Relaxed structures: P63/mmc Hf(0001) on I4/mmm BaO2(001)

5 cells of Hf(0001) on 3 of BaO2(001), with [1-100] along [110]; the film is strained by +1.1% and −2.8% in the plane and +0.2% along its normal. The learned potential PET-MAD placed the film on the substrate, for up to three pairs of terminations. DFT then relaxed up to 6 Å on each side of the interface, with the rest of the substrate held and the rest of the film rigid, and the same atoms of each slab alone.

The interface (Ba18Hf25O36), relaxed in r2SCAN+rVV10:
79
Lattice="3.7904 3.7904 0 -7.5807 3.7904 0 0 0 44.8" pbc="T T F"
O -3.794 3.781 6.704
O -0.004 3.781 6.704
O -3.794 7.572 6.704
Ba -1.901 1.881 7.463
Ba -5.691 5.672 7.463
Ba -1.901 5.672 7.463
O -3.797 3.783 8.198
O -0.006 3.783 8.198
O -3.797 7.573 8.198
O -1.898 1.897 10.101
O 1.892 1.897 10.101
O -1.898 5.687 10.101
Ba -3.794 3.784 10.843
Ba -0.003 3.784 10.843
Ba -3.794 7.574 10.843
O -1.895 1.895 11.58
O 1.895 1.895 11.58
O -1.895 5.686 11.58
O 0 0 13.496
O -3.79 3.79 13.496
O 0 3.79 13.496
Ba -1.895 1.895 14.241
Ba 1.895 1.895 14.241
Ba -1.895 5.686 14.241
O 0 0 14.986
O -3.79 3.79 14.986
O 0 3.79 14.986
O -1.895 1.895 16.903
O 1.895 1.895 16.903
O -1.895 5.686 16.903
Ba 0 0 17.648
Ba -3.79 3.79 17.648
Ba 0 3.79 17.648
O -1.895 1.895 18.393
O 1.895 1.895 18.393
O -1.895 5.686 18.393
O 0 0 20.309
O -3.79 3.79 20.309
O 0 3.79 20.309
Ba 1.893 1.892 20.885
Ba -1.912 1.908 21.157
Ba -1.884 5.676 21.156
O 0.071 3.716 21.787
O 3.778 3.79 21.784
O -3.857 3.861 21.779
O -1.879 1.869 23.827
O -1.913 5.702 23.782
Ba -3.696 3.708 24.32
Ba 3.734 3.779 24.332
Ba -0.133 3.901 24.363
O -5.69 5.58 25.032
O -4.879 3.545 26.83
O 1.485 3.814 26.963
O -1.937 4.428 26.958
Hf -5.652 5.518 26.982
Hf -2.478 6.267 27.947
Hf -0.276 3.921 28.032
Hf -0.907 0.933 28.12
Hf -3.296 3.311 28.095
Hf -1.531 2.67 30.543
Hf -6.773 4.195 30.527
Hf -3.814 5.011 30.483
Hf -0.808 5.696 30.516
Hf 1.498 3.424 30.629
Hf -0.985 0.961 33.049
Hf -3.259 3.235 33.049
Hf -0.226 3.993 33.049
Hf -5.533 5.509 33.049
Hf -2.501 6.267 33.049
Hf -1.532 2.689 35.616
Hf 1.5 3.447 35.616
Hf -6.838 4.205 35.616
Hf -3.806 4.963 35.616
Hf -0.774 5.721 35.616
Hf -0.992 0.954 38.043
Hf -3.266 3.228 38.043
Hf -0.234 3.986 38.043
Hf -5.54 5.502 38.043
Hf -2.508 6.26 38.043

The strained slab of P63/mmc Hf(0001) alone (Hf25), relaxed in r2SCAN+rVV10:
25
Lattice="3.7904 3.7904 0 -7.5807 3.7904 0 0 0 23.04" pbc="T T F"
Hf -1.007 0.929 6.553
Hf -3.281 3.203 6.554
Hf -0.25 3.961 6.553
Hf -5.556 5.477 6.553
Hf -2.523 6.236 6.554
Hf -1.562 2.651 8.938
Hf 1.47 3.41 8.937
Hf -6.869 4.168 8.938
Hf -3.837 4.925 8.937
Hf -0.804 5.683 8.937
Hf -0.998 0.939 11.519
Hf -3.272 3.213 11.519
Hf -0.239 3.971 11.519
Hf -5.546 5.487 11.519
Hf -2.514 6.245 11.519
Hf -1.545 2.667 14.086
Hf 1.487 3.425 14.086
Hf -6.851 4.183 14.086
Hf -3.819 4.941 14.086
Hf -0.787 5.699 14.086
Hf -1.005 0.931 16.513
Hf -3.279 3.206 16.513
Hf -0.247 3.964 16.513
Hf -5.553 5.48 16.513
Hf -2.521 6.238 16.513
